Relaxed surfaces of Ni3Pd13 (Amm2)

Miller indices refer to the conventional cell with roughly a = 7.7 Å, b = 7.8 Å, c = 7.9 Å. A slab's termination, or an adsorbate's site, needn't be the most stable one. Unless it was free, the lattice is the bulk crystal's, which may come from another functional.

A (211) slab (12 Ni and 52 Pd atoms, net moment 29.8 μB), relaxed in r2SCAN with the first 24 atoms held:
64
Lattice="5.4628 0 0 -0.1366 13.3726 0 0 0 26.078" pbc="T T F"
Pd 2.706 4.419 11.095
Pd 5.395 4.407 11.103
Pd 2.664 11.104 11.095
Pd 5.335 11.069 11.12
Pd 1.256 13.322 11.83
Pd 4.012 13.345 11.83
Pd 1.324 6.686 11.902
Pd 4.08 6.694 11.88
Pd -0.013 2.207 12.644
Pd 2.755 2.21 12.642
Pd 2.794 8.927 12.621
Ni -0.057 8.879 12.654
Ni 4.092 4.416 13.43
Pd 1.255 11.054 13.424
Ni 4.024 11.11 13.441
Pd 1.323 4.413 13.489
Pd 2.733 6.619 14.237
Pd -0.136 13.294 14.245
Pd 2.637 13.306 14.237
Pd -0.059 6.583 14.262
Pd 1.393 2.201 15.044
Pd 4.149 2.209 15.022
Pd 1.324 8.837 14.972
Pd 4.08 8.86 14.972
Pd 1.32 6.695 7.194
Pd 1.094 13.359 7.327
Ni 3.944 6.775 7.446
Ni 4.141 0.081 7.479
Pd 2.703 2.205 7.962
Pd 5.367 2.187 8.035
Pd 2.655 8.916 7.983
Pd 5.344 8.911 7.994
Pd 1.321 4.421 8.644
Pd 4.051 4.452 8.607
Pd 4.021 11.164 8.634
Pd 1.263 11.12 8.706
Pd -0.052 6.655 9.535
Pd 2.687 6.676 9.541
Pd 2.653 13.359 9.535
Ni -0.11 13.34 9.571
Pd 1.332 2.188 10.307
Ni 4.059 2.211 10.316
Ni 4.054 8.9 10.28
Pd 1.259 8.898 10.377
Pd 2.836 4.429 15.726
Ni 0.024 4.386 15.788
Pd -0.077 11.086 15.763
Pd 2.691 11.083 15.76
Pd 1.352 6.608 16.522
Ni 4.002 13.318 16.529
Ni 4.105 6.631 16.577
Pd 1.271 13.325 16.573
Pd 2.777 2.183 17.417
Pd -0.024 8.866 17.418
Pd 2.715 8.866 17.42
Pd 0.019 2.11 17.49
Pd 4.173 4.388 18.048
Pd 1.395 4.373 18.078
Pd 4.091 11.098 18.15
Pd 1.347 11.115 18.201
Ni -0.094 13.195 18.635
Pd 0.002 6.607 18.803
Pd 2.785 6.599 18.783
Pd 2.824 13.33 18.792

A (211) slab (12 Ni and 52 Pd atoms, net moment 29.8 μB), relaxed in r2SCAN with the first 20 atoms held:
64
Lattice="5.4628 0 0 -0.1366 13.3726 0 0 0 26.859" pbc="T T F"
Pd 1.256 13.322 11.823
Pd 4.012 13.345 11.824
Pd 1.324 6.686 11.896
Pd 4.08 6.694 11.874
Pd -0.013 2.207 12.638
Pd 2.755 2.21 12.636
Ni -0.057 8.879 12.648
Pd 2.794 8.927 12.614
Ni 4.092 4.416 13.424
Pd 1.255 11.054 13.418
Ni 4.024 11.11 13.435
Pd 1.323 4.413 13.483
Pd 2.733 6.619 14.231
Pd -0.136 13.294 14.239
Pd 2.637 13.306 14.231
Pd -0.059 6.583 14.256
Pd 1.393 2.201 15.038
Pd 4.149 2.209 15.016
Pd 1.324 8.837 14.965
Pd 4.08 8.86 14.966
Pd 1.082 13.335 7.31
Ni 4.116 0.077 7.444
Pd 2.681 2.181 7.934
Pd 5.362 2.157 8.028
Pd 2.682 8.907 8.104
Pd 5.355 8.903 8.083
Pd 4.043 11.195 8.616
Pd 1.312 4.407 8.696
Pd 4.042 4.361 8.743
Pd 1.282 11.113 8.697
Pd -0.059 6.636 9.446
Pd 2.69 6.651 9.453
Pd 2.65 13.354 9.523
Ni -0.111 13.338 9.563
Pd 1.336 2.188 10.305
Ni 4.066 2.215 10.298
Ni 4.062 8.884 10.281
Pd 1.257 8.871 10.397
Pd 2.703 4.439 11.117
Pd 5.399 4.429 11.13
Pd 2.68 11.097 11.084
Pd 5.341 11.071 11.087
Ni 0.017 4.385 15.815
Pd 2.853 4.438 15.771
Pd -0.078 11.08 15.757
Pd 2.688 11.09 15.77
Pd 1.33 6.569 16.516
Ni 4.096 6.626 16.566
Pd 1.261 13.303 16.593
Ni 4.008 13.309 16.579
Pd 0.017 2.155 17.353
Pd 2.766 2.185 17.369
Pd -0.042 8.866 17.406
Pd 2.705 8.878 17.415
Pd 4.103 11.186 18.148
Pd 1.375 4.376 18.197
Pd 4.131 4.36 18.227
Pd 1.331 11.128 18.21
Pd -0.021 6.616 18.796
Pd 2.766 6.62 18.776
Ni -0.051 13.296 18.803
Pd 2.769 13.32 18.904
Ni 4.228 2.032 19.436
Pd 1.327 2.01 19.667

A (010) slab (18 Ni and 78 Pd atoms, net moment 43.5 μB), relaxed in r2SCAN with the first 32 atoms held:
96
Lattice="7.6727 0 0 0 15.5669 0 0 0 23.9658" pbc="T T F"
Pd 1.879 0.025 11.008
Pd 5.794 0.025 11.008
Pd 0 5.887 10.983
Pd 3.836 5.86 10.999
Pd 1.879 7.808 11.008
Pd 5.794 7.808 11.008
Pd 3.836 13.644 10.999
Pd 0 13.67 10.983
Pd 3.836 1.97 11.078
Pd 1.888 3.922 11.088
Pd 5.785 3.922 11.088
Pd 3.836 9.753 11.078
Pd 1.888 11.705 11.088
Pd 5.785 11.705 11.088
Pd 0 2.02 11.181
Pd 0 9.803 11.181
Pd 3.836 0.037 12.96
Pd 0 0.057 12.979
Ni 1.925 1.967 12.982
Ni 5.748 1.967 12.982
Ni 0 3.917 12.977
Pd 3.836 3.887 12.972
Pd 1.874 5.858 12.979
Pd 5.799 5.858 12.979
Pd 0 7.841 12.979
Pd 3.836 7.821 12.96
Ni 1.925 9.75 12.982
Ni 5.748 9.75 12.982
Ni 0 11.7 12.977
Pd 3.836 11.67 12.972
Pd 1.874 13.642 12.979
Pd 5.799 13.642 12.979
Pd 0 2.013 7.179
Pd 3.836 2 7.21
Pd 1.914 4.028 7.249
Pd 5.758 4.028 7.249
Pd 0 9.796 7.179
Pd 3.836 9.784 7.21
Pd 1.914 11.811 7.249
Pd 5.758 11.811 7.249
Pd 1.867 0.043 7.279
Pd 5.805 0.043 7.279
Pd 3.836 5.93 7.274
Pd 1.867 7.826 7.279
Pd 5.805 7.826 7.279
Pd 3.836 13.713 7.274
Pd 0 5.965 7.382
Pd 0 13.748 7.382
Pd 3.836 0.039 9.14
Ni 0 0.051 9.128
Pd 1.871 1.986 9.138
Pd 5.801 1.986 9.138
Pd 3.836 3.943 9.136
Pd 0 3.95 9.138
Ni 1.922 5.865 9.128
Ni 5.751 5.865 9.128
Ni 0 7.835 9.128
Pd 3.836 7.822 9.14
Pd 1.871 9.769 9.138
Pd 5.801 9.769 9.138
Pd 0 11.734 9.138
Pd 3.836 11.726 9.136
Ni 1.922 13.648 9.128
Ni 5.751 13.648 9.128
Pd 1.925 0.043 14.924
Pd 5.747 0.043 14.924
Pd 0 1.986 14.859
Pd 3.836 1.967 14.877
Pd 1.883 3.872 14.853
Pd 5.789 3.872 14.853
Pd 0 5.872 14.942
Pd 3.836 5.85 14.916
Pd 1.925 7.826 14.924
Pd 5.747 7.826 14.924
Pd 0 9.77 14.859
Pd 3.836 9.751 14.877
Pd 1.883 11.656 14.853
Pd 5.789 11.656 14.853
Pd 3.836 13.634 14.916
Pd 0 13.656 14.942
Ni 0 0.144 16.582
Ni 1.971 5.817 16.604
Ni 5.702 5.817 16.604
Ni 0 7.927 16.582
Ni 1.971 13.6 16.604
Ni 5.702 13.6 16.604
Pd 3.836 3.991 16.835
Pd 3.836 11.775 16.835
Pd 1.872 1.938 16.856
Pd 5.801 1.938 16.856
Pd 0 4.011 16.863
Pd 3.836 7.672 16.874
Pd 1.872 9.721 16.856
Pd 5.801 9.721 16.856
Pd 0 11.795 16.863
Pd 3.836 15.456 16.874

A (411) slab (18 Ni and 78 Pd atoms, net moment 44.4 μB), relaxed in r2SCAN with the first 40 atoms held:
96
Lattice="5.4628 0 0 -0.2731 23.2098 0 0 0 26.4565" pbc="T T F"
Pd 1.323 1.876 11.179
Ni 4.092 1.925 11.211
Ni 3.956 13.526 11.198
Pd 1.187 13.507 11.254
Pd 2.657 18.087 11.64
Pd 2.687 6.446 11.652
Pd 5.381 6.443 11.653
Ni -0.193 18.032 11.659
Pd 4.012 10.969 12.133
Pd 1.119 22.532 12.068
Pd 3.876 22.554 12.075
Pd 1.256 10.956 12.152
Pd 2.706 3.823 12.571
Pd 5.395 3.81 12.576
Pd 2.596 15.428 12.571
Pd 5.267 15.387 12.586
Ni 4.024 8.357 13.008
Pd 1.118 19.917 12.989
Ni 3.887 19.966 13.021
Pd 1.255 8.338 13.064
Pd -0.013 1.275 13.464
Pd 2.755 1.278 13.463
Ni -0.125 12.864 13.469
Pd 2.726 12.918 13.45
Pd 4.08 5.801 13.943
Pd 1.188 17.364 13.879
Pd 3.944 17.386 13.885
Pd 1.324 5.788 13.962
Pd 5.335 10.218 14.396
Pd 2.664 10.259 14.382
Pd 2.501 21.865 14.381
Pd 5.19 21.851 14.386
Ni 4.092 3.189 14.819
Pd 1.187 14.749 14.799
Ni 3.956 14.798 14.831
Pd 1.323 3.17 14.874
Ni -0.057 7.696 15.28
Pd 2.794 7.75 15.26
Pd -0.218 19.317 15.274
Pd 2.55 19.319 15.273
Pd 2.547 19.275 7.31
Pd 5.22 19.275 7.29
Pd 1.234 0.589 7.751
Ni 4.145 0.656 7.916
Pd -0.196 16.723 8.064
Pd 2.559 16.743 8.085
Pd 3.907 21.361 8.404
Pd 1.147 21.265 8.455
Pd 5.371 2.538 9.002
Pd 2.709 2.561 8.957
Pd 2.557 14.165 8.973
Pd 5.247 14.154 9.01
Pd 1.305 7.069 9.411
Ni 3.928 18.685 9.4
Pd 1.12 18.645 9.511
Ni 3.93 7.118 9.654
Pd 2.604 11.633 9.863
Pd 5.306 11.626 9.863
Ni -0.241 23.163 9.898
Pd 2.525 23.197 9.869
Pd 1.319 4.505 10.223
Pd 4.05 4.559 10.177
Pd 1.186 16.102 10.339
Pd 3.943 16.128 10.337
Pd 2.643 9.047 10.695
Pd 5.346 9.031 10.733
Pd 2.544 20.594 10.753
Pd 5.203 20.569 10.753
Pd 1.239 12.168 15.75
Pd 1.383 0.612 15.793
Pd 4.153 0.613 15.771
Pd 3.997 12.115 15.797
Pd -0.057 5.076 16.206
Pd 2.721 5.147 16.197
Pd -0.172 16.704 16.24
Pd 2.57 16.705 16.242
Ni 4.073 9.599 16.471
Pd 1.241 9.592 16.632
Pd 1.134 21.252 16.645
Ni 3.861 21.263 16.603
Pd 2.837 2.592 17
Pd 2.629 14.149 16.954
Pd 5.293 14.144 16.969
Ni 0.049 2.514 17.078
Pd 1.351 7.065 17.483
Pd 4.144 7.152 17.484
Pd 1.205 18.665 17.61
Pd 3.95 18.658 17.563
Pd -0.257 23.072 18.125
Pd 2.521 23.175 18.067
Ni 4.093 4.41 18.238
Pd 1.32 4.46 18.421
Ni -0.237 20.553 18.585
Pd 2.684 20.648 18.773
Pd 1.403 1.928 19.195
Pd 4.199 2.088 19.208

A (411) slab (18 Ni and 78 Pd atoms, net moment 44.9 μB), relaxed in r2SCAN with the first 36 atoms held:
96
Lattice="5.4628 0 0 -0.2731 23.2098 0 0 0 25.0843" pbc="T T F"
Pd 1.119 22.532 10.696
Pd 3.876 22.554 10.703
Pd 1.256 10.956 10.78
Pd 4.012 10.969 10.761
Pd 2.706 3.823 11.199
Pd 5.395 3.81 11.204
Pd 2.596 15.428 11.199
Pd 5.267 15.387 11.213
Ni 4.024 8.357 11.636
Pd 1.118 19.917 11.617
Ni 3.887 19.966 11.649
Pd 1.255 8.338 11.692
Pd -0.013 1.275 12.091
Pd 2.755 1.278 12.09
Ni -0.125 12.864 12.097
Pd 2.726 12.918 12.078
Pd 1.188 17.364 12.506
Pd 3.944 17.386 12.513
Pd 1.324 5.788 12.59
Pd 4.08 5.801 12.571
Pd 5.335 10.218 13.024
Pd 2.664 10.259 13.009
Pd 2.501 21.865 13.009
Pd 5.19 21.851 13.014
Ni 4.092 3.189 13.447
Pd 1.187 14.749 13.427
Pd 1.323 3.17 13.502
Ni 3.956 14.798 13.459
Ni -0.057 7.696 13.907
Pd 2.794 7.75 13.888
Pd -0.218 19.317 13.902
Pd 2.55 19.319 13.901
Pd 1.256 12.195 14.317
Pd 4.012 12.217 14.324
Pd 1.393 0.62 14.4
Pd 4.149 0.633 14.381
Pd 3.901 21.199 7.197
Pd 1.127 21.334 7.208
Pd 5.37 2.346 7.683
Pd 2.711 2.558 7.675
Pd 5.28 14.157 7.746
Pd 2.615 14.168 7.77
Pd 1.308 7.053 8.057
Pd 1.105 18.687 8.055
Ni 3.939 18.761 8.234
Ni 3.934 7.104 8.306
Pd 2.858 0.032 8.412
Pd -0.128 11.594 8.486
Pd 2.623 11.62 8.506
Ni -0.235 23.122 8.494
Pd 1.303 4.477 8.848
Pd 4.061 4.568 8.807
Pd 1.206 16.154 8.897
Pd 3.986 16.285 8.858
Pd 2.64 9.043 9.329
Pd 5.341 9.016 9.37
Pd 2.515 20.6 9.42
Pd 5.206 20.556 9.437
Pd 1.325 1.845 9.833
Ni 4.057 1.922 9.819
Ni 3.988 13.532 9.842
Pd 1.184 13.492 9.949
Pd -0.056 6.418 10.298
Pd 2.686 6.443 10.304
Ni -0.167 18.034 10.299
Pd 2.587 18.055 10.283
Pd 2.694 5.138 14.825
Pd 5.391 5.069 14.832
Pd -0.145 16.706 14.795
Pd 2.59 16.693 14.79
Pd 1.263 9.562 15.184
Ni 3.864 21.26 15.201
Ni 4.036 9.606 15.255
Pd 1.135 21.241 15.266
Pd 2.826 2.592 15.624
Ni 0.051 2.505 15.712
Pd -0.155 14.115 15.752
Pd 2.609 14.102 15.753
Pd 1.295 7.011 16.206
Pd 4.055 6.962 16.246
Pd 1.225 18.647 16.283
Pd 3.965 18.562 16.284
Pd -0.122 11.517 16.583
Pd 2.631 11.534 16.592
Pd -0.267 23.045 16.733
Pd 2.52 23.167 16.674
Ni 3.876 16.051 16.785
Ni 4.121 4.445 16.888
Pd 1.254 16.076 17.047
Pd 1.28 4.424 17.056
Ni -0.236 20.525 17.19
Pd -0.098 8.997 17.396
Pd 2.691 9.01 17.381
Pd 2.706 20.638 17.372
Pd 1.387 1.893 17.815
Pd 4.185 2.07 17.827

A (031) slab (18 Ni and 78 Pd atoms, net moment 43.6 μB), relaxed in r2SCAN with the first 40 atoms held:
96
Lattice="7.6727 0 0 0 12.3008 0 0 0 28.872" pbc="T T F"
Pd 0 11.135 11.404
Pd 3.836 11.122 11.38
Ni 1.925 0.647 12.004
Ni 5.748 0.647 12.004
Pd 1.879 6.812 11.954
Pd 5.794 6.812 11.954
Ni 0 2.501 12.609
Pd 3.836 2.474 12.594
Pd 3.836 8.639 12.628
Pd 0 8.654 12.741
Pd 1.874 4.345 13.217
Pd 5.799 4.345 13.217
Pd 1.888 10.49 13.247
Pd 5.785 10.49 13.247
Pd 0 0.088 13.762
Pd 3.836 0.058 13.769
Pd 0 6.228 13.836
Pd 3.836 6.215 13.812
Pd 1.879 1.905 14.386
Pd 5.794 1.905 14.386
Ni 1.925 8.041 14.436
Ni 5.748 8.041 14.436
Ni 0 9.894 15.041
Pd 3.836 9.868 15.026
Pd 3.836 3.731 15.06
Pd 0 3.747 15.173
Pd 1.874 11.738 15.649
Pd 5.799 11.738 15.649
Pd 1.888 5.583 15.679
Pd 5.785 5.583 15.679
Pd 3.836 1.308 16.244
Pd 0 7.482 16.194
Pd 3.836 7.452 16.201
Pd 0 1.321 16.268
Pd 1.879 9.299 16.818
Pd 5.794 9.299 16.818
Ni 1.925 3.134 16.868
Ni 5.748 3.134 16.868
Ni 0 4.987 17.473
Pd 3.836 4.961 17.458
Ni 5.713 10.509 7.518
Pd 3.891 0.011 7.768
Pd 3.897 6.085 7.919
Pd 7.607 6.122 8.049
Ni 7.628 12.272 8.044
Pd 1.836 1.815 8.322
Pd 5.853 1.798 8.323
Pd 5.786 8.032 8.331
Pd 1.872 7.875 8.446
Pd 0.079 9.836 8.826
Pd 3.87 3.641 8.885
Pd 7.638 3.678 8.901
Pd 3.76 9.823 8.872
Pd 1.889 11.713 9.526
Ni 1.949 5.545 9.566
Ni 5.724 5.519 9.615
Pd 5.782 11.725 9.613
Pd 3.822 1.259 10.194
Pd 3.859 7.414 10.193
Ni 7.662 7.428 10.187
Pd 0.022 1.279 10.356
Pd 1.903 3.139 10.759
Pd 5.79 3.07 10.818
Pd 1.87 9.26 10.789
Pd 5.81 9.256 10.758
Pd 3.841 4.951 11.315
Pd 7.666 4.989 11.271
Pd 3.829 11.14 17.512
Pd 0.004 11.124 17.562
Pd 1.892 0.684 18.13
Pd 5.788 0.667 18.134
Pd 1.905 6.824 18.096
Pd 5.773 6.829 18.071
Pd 3.853 2.541 18.63
Pd 7.671 2.583 18.612
Pd 0.012 8.67 18.668
Pd 3.827 8.69 18.657
Pd 1.896 4.37 19.209
Pd 5.786 4.384 19.26
Ni 1.925 10.523 19.267
Ni 5.741 10.524 19.255
Ni 0.012 0.126 19.829
Pd 3.84 0.156 19.954
Pd 3.909 6.257 19.991
Pd 7.622 6.259 19.958
Pd 5.747 8.156 20.513
Pd 1.851 1.944 20.559
Pd 5.835 1.955 20.556
Pd 1.944 8.068 20.579
Pd 0.034 9.905 20.985
Pd 3.83 9.984 20.992
Pd 0.044 3.827 21.101
Pd 3.791 3.773 21.073
Ni 1.937 5.546 21.346
Pd 1.795 11.748 21.479
Pd 5.905 11.737 21.466

A (231) slab (18 Ni and 78 Pd atoms, net moment 44.7 μB), relaxed in r2SCAN with the first 40 atoms held:
96
Lattice="9.4187 0 0 -3.2476 11.8643 0 0 0 27.1047" pbc="T T F"
Pd -0.005 2.6 11.206
Pd 4.685 2.569 11.248
Pd 3.085 8.502 11.211
Pd -1.664 8.511 11.268
Pd 0.679 7.2 11.749
Pd 2.3 1.261 11.782
Pd 7.085 1.287 11.796
Pd 5.435 7.207 11.814
Ni 9.412 0.013 12.286
Pd 3.093 5.921 12.273
Pd 1.448 11.862 12.302
Pd 7.719 5.929 12.397
Pd 0.723 4.683 12.739
Ni 5.438 4.669 12.798
Ni -0.885 10.604 12.806
Pd 3.873 10.633 12.781
Pd 3.125 3.425 13.265
Pd 7.794 3.434 13.322
Pd 1.477 9.357 13.302
Pd 6.206 9.387 13.26
Pd 0.719 2.123 13.803
Pd -0.908 8.049 13.836
Pd 5.475 2.13 13.869
Pd 3.877 8.075 13.85
Pd 3.133 0.845 14.328
Ni 6.204 6.8 14.34
Pd 1.488 6.785 14.356
Pd 7.759 0.852 14.451
Pd 3.913 5.556 14.835
Pd -2.485 11.47 14.793
Ni -0.845 5.527 14.86
Ni 2.23 11.456 14.853
Pd 6.245 4.31 15.314
Pd -0.083 10.213 15.319
Pd 1.516 4.28 15.356
Pd 4.586 10.222 15.376
Pd 3.916 2.998 15.904
Pd 8.55 2.972 15.89
Pd 2.267 8.918 15.923
Pd 6.93 8.911 15.857
Pd 7.898 0.85 7.276
Pd -2.392 11.384 7.743
Pd 2.156 11.188 7.752
Pd -0.834 5.336 7.889
Pd 6.223 4.175 8.239
Pd 4.6 10.124 8.246
Pd 1.417 4.182 8.44
Ni -0.118 10.155 8.384
Pd 3.793 3.019 8.747
Pd 6.972 8.912 8.716
Ni 8.539 2.894 8.766
Ni 2.274 8.874 8.793
Pd 1.499 1.676 9.144
Pd -0.045 7.672 9.085
Pd 6.214 1.683 9.151
Pd 4.612 7.639 9.17
Pd 3.823 0.425 9.605
Pd 2.248 6.396 9.632
Pd 6.989 6.39 9.703
Pd 8.621 0.427 9.782
Pd 4.603 5.118 10.207
Ni -0.075 5.111 10.276
Pd 3.025 11.033 10.254
Pd -1.747 11.016 10.378
Ni 5.403 9.729 10.713
Pd 0.664 9.762 10.719
Ni 2.323 3.815 10.778
Pd 7.036 3.862 10.761
Pd 1.527 1.706 16.404
Ni 6.23 1.759 16.425
Pd -0.083 7.627 16.354
Pd 4.609 7.619 16.41
Pd 3.971 0.452 16.833
Ni 8.622 0.467 16.921
Ni 2.294 6.399 16.896
Pd 7.038 6.359 16.888
Pd -0.032 5.123 17.422
Pd 3.053 11.087 17.351
Pd 4.711 5.104 17.485
Pd -1.648 11.029 17.47
Pd 7.04 3.841 17.95
Pd 2.33 3.883 18.018
Pd 5.384 9.716 18.005
Pd 0.709 9.795 18.006
Pd -1.666 8.45 18.449
Ni 3.061 8.597 18.372
Pd 0.014 2.579 18.455
Pd 4.693 2.582 18.451
Ni 2.322 1.315 18.728
Ni 5.411 7.297 18.702
Pd 7.046 1.326 18.847
Pd 0.825 7.293 18.831
Pd 9.371 0.071 19.318
Pd 3.185 6.241 19.26
Pd 4.592 0.103 19.408
Pd 3.67 10.597 19.864

A (031) slab (18 Ni and 78 Pd atoms, net moment 43.3 μB), relaxed in r2SCAN with the first 39 atoms held:
96
Lattice="7.6727 0 0 0 12.3008 0 0 0 28.2818" pbc="T T F"
Ni 1.925 5.554 11.414
Ni 5.748 5.554 11.414
Pd 1.879 11.719 11.364
Pd 5.794 11.719 11.364
Pd 3.836 1.245 12.038
Ni 0 7.408 12.018
Pd 3.836 7.381 12.004
Pd 0 1.26 12.151
Pd 1.874 9.252 12.627
Pd 5.799 9.252 12.627
Pd 1.888 3.096 12.657
Pd 5.785 3.096 12.657
Pd 0 4.995 13.172
Pd 3.836 4.965 13.178
Pd 0 11.135 13.246
Pd 3.836 11.122 13.222
Ni 1.925 0.647 13.846
Ni 5.748 0.647 13.846
Pd 1.879 6.812 13.796
Pd 5.794 6.812 13.796
Pd 3.836 2.474 14.436
Ni 0 2.501 14.45
Pd 3.836 8.639 14.47
Pd 0 8.654 14.583
Pd 1.874 4.345 15.059
Pd 5.799 4.345 15.059
Pd 1.888 10.49 15.089
Pd 5.785 10.49 15.089
Pd 0 0.088 15.604
Pd 3.836 0.058 15.61
Pd 0 6.228 15.678
Pd 3.836 6.215 15.654
Pd 1.879 1.905 16.228
Pd 5.794 1.905 16.228
Ni 1.925 8.041 16.278
Ni 5.748 8.041 16.278
Pd 3.836 3.731 16.902
Ni 0 9.894 16.882
Pd 3.836 9.868 16.868
Pd 3.836 4.952 7.209
Pd 3.836 10.987 7.327
Ni 0 5.011 7.501
Pd 0 10.985 7.457
Pd 1.87 6.714 7.748
Pd 5.803 6.714 7.748
Pd 1.861 0.53 7.851
Pd 5.812 0.53 7.851
Pd 3.836 2.423 8.313
Pd 0 2.458 8.274
Pd 0 8.543 8.299
Pd 3.836 8.554 8.319
Pd 1.916 4.278 8.948
Pd 5.757 4.278 8.948
Ni 1.945 10.457 8.995
Ni 5.728 10.457 8.995
Ni 0 0.013 9.6
Pd 3.836 0.02 9.61
Pd 3.836 6.147 9.627
Pd 0 6.159 9.715
Pd 1.858 1.862 10.196
Pd 5.815 1.862 10.196
Pd 1.888 8.01 10.203
Pd 5.785 8.01 10.203
Pd 0 9.877 10.689
Pd 3.836 9.861 10.723
Pd 0 3.743 10.805
Pd 3.836 3.707 10.804
Pd 0 3.727 16.956
Pd 1.887 5.58 17.545
Pd 5.786 5.58 17.545
Pd 1.898 11.741 17.494
Pd 5.775 11.741 17.494
Pd 0 7.488 18.024
Pd 0 1.281 18.086
Pd 3.836 1.3 18.079
Pd 3.836 7.443 18.056
Pd 1.89 9.283 18.643
Pd 5.782 9.283 18.643
Ni 1.925 3.127 18.674
Ni 5.748 3.127 18.674
Ni 0 5.022 19.247
Pd 3.836 5.045 19.344
Pd 0 11.192 19.389
Pd 3.836 11.186 19.391
Pd 1.935 0.715 19.991
Pd 5.738 0.715 19.991
Pd 1.843 6.862 19.974
Pd 5.83 6.862 19.974
Pd 0 2.526 20.391
Pd 3.836 2.588 20.418
Pd 3.836 8.73 20.522
Pd 0 8.766 20.55
Ni 1.927 10.451 20.816
Ni 5.746 10.451 20.816
Pd 1.79 4.355 20.885
Pd 5.883 4.355 20.885

A (231) slab (18 Ni and 78 Pd atoms, net moment 44.7 μB), relaxed in r2SCAN with the first 38 atoms held:
96
Lattice="9.4187 0 0 -3.2476 11.8643 0 0 0 26.1239" pbc="T T F"
Pd 6.293 1.714 10.711
Pd 4.645 7.646 10.748
Pd 1.544 1.723 10.768
Pd 3.887 0.412 11.248
Pd 8.643 0.419 11.314
Pd 2.26 6.338 11.281
Pd 7.045 6.364 11.296
Ni -0.046 5.089 11.785
Pd 4.656 5.075 11.802
Pd 3.054 10.998 11.773
Pd -1.739 11.006 11.897
Pd 0.684 9.76 12.238
Ni 2.323 3.816 12.305
Pd 7.081 3.845 12.281
Ni 5.398 9.745 12.298
Pd -0.005 2.6 12.759
Pd 4.685 2.569 12.802
Pd -1.664 8.511 12.822
Pd 3.085 8.502 12.765
Pd 2.3 1.261 13.335
Pd 7.085 1.287 13.35
Pd 0.679 7.2 13.302
Pd 5.435 7.207 13.368
Ni 9.412 0.013 13.839
Pd 3.093 5.921 13.827
Pd 1.448 11.862 13.856
Pd 7.719 5.929 13.951
Pd 0.723 4.683 14.292
Pd 3.873 10.633 14.335
Ni 5.438 4.669 14.352
Ni -0.885 10.604 14.359
Pd 3.125 3.425 14.819
Pd 6.206 9.387 14.813
Pd 7.794 3.434 14.876
Pd 1.477 9.357 14.856
Pd 0.719 2.123 15.356
Pd -0.908 8.049 15.389
Pd 3.877 8.075 15.404
Pd 0.888 4.576 7.25
Pd 3.801 10.522 7.227
Pd 5.276 4.337 7.273
Pd -0.862 10.409 7.382
Pd 6.181 9.274 7.717
Pd 7.804 3.35 7.773
Ni 3.021 3.328 7.877
Pd 1.427 9.276 7.88
Pd 0.745 2.112 8.225
Pd 3.789 8.039 8.211
Ni 5.474 2.072 8.303
Ni -0.876 8.05 8.316
Pd 7.815 0.834 8.638
Pd 3.151 0.873 8.594
Pd 6.216 6.745 8.619
Pd 1.471 6.768 8.639
Pd 3.79 5.502 9.133
Pd -0.856 5.556 9.166
Pd -2.462 11.458 9.21
Pd 2.187 11.483 9.155
Pd 6.239 4.256 9.748
Ni -0.102 10.185 9.771
Pd 4.59 10.17 9.771
Pd 1.43 4.239 9.877
Pd 3.872 2.978 10.235
Ni 8.602 2.952 10.21
Pd -2.414 8.926 10.263
Ni 2.288 8.88 10.255
Pd -0.034 7.671 10.699
Pd 5.471 2.13 15.409
Pd 7.823 0.846 15.916
Pd 3.139 0.852 15.867
Pd 1.498 6.788 15.896
Ni 6.198 6.824 15.915
Pd 3.965 5.519 16.321
Pd -2.419 11.448 16.294
Ni -0.829 5.532 16.409
Ni 2.258 11.469 16.375
Pd 1.57 4.242 16.925
Pd -0.06 10.194 16.907
Pd 6.27 4.24 16.958
Pd 4.683 10.194 16.985
Pd 3.917 2.992 17.504
Pd 8.56 2.961 17.525
Pd -2.419 8.928 17.479
Pd 2.305 8.988 17.503
Ni 6.238 1.784 17.815
Pd -0.009 7.673 17.949
Pd 4.661 7.654 17.937
Pd 1.532 1.748 17.959
Ni 8.678 0.458 18.224
Ni 2.321 6.424 18.252
Pd 7.028 6.379 18.304
Pd 3.973 0.478 18.386
Pd 3.142 11.346 18.74
Pd -0.001 5.182 18.778
Pd 4.486 5.193 18.895
Pd -1.755 11.118 18.878
